Relaxed surfaces of GaSe (P-6m2)

Miller indices refer to the conventional cell with roughly a = 3.7 Å, c = 15.9 Å. A slab's termination, or an adsorbate's site, needn't be the most stable one. Unless it was free, the lattice is the bulk crystal's, which may come from another functional.

A (0001) slab (4 Ga and 4 Se atoms), relaxed in r2SCAN+rVV10 with the first 4 atoms held:
8
Lattice="3.7901 0 0 -1.895 3.2823 0 0 0 26.7617" pbc="T T F"
Ga 0 2.188 10.603
Se 0 0 11.784
Se 1.895 1.094 14.976
Ga 0 0 16.158
Se 0 0 7.032
Ga 0 2.188 8.173
Ga 0 0 18.588
Se 1.895 1.094 19.729

A (0001) slab (8 Ga and 8 Se atoms), relaxed in r2SCAN+rVV10 with the first 8 atoms held:
16
Lattice="3.7901 0 0 -1.895 3.2823 0 0 0 42.7751" pbc="T T F"
Se 1.895 1.094 14.976
Ga 0 0 16.158
Ga 0 0 18.61
Se 1.895 1.094 19.792
Se 0 0 22.983
Ga 0 2.188 24.164
Ga 0 2.188 26.616
Se 0 0 27.797
Se 0 0 6.998
Ga 0 2.188 8.138
Ga 0 2.188 10.572
Se 0 0 11.713
Se 1.895 1.094 31.063
Ga 0 0 32.204
Ga 0 0 34.638
Se 1.895 1.094 35.778
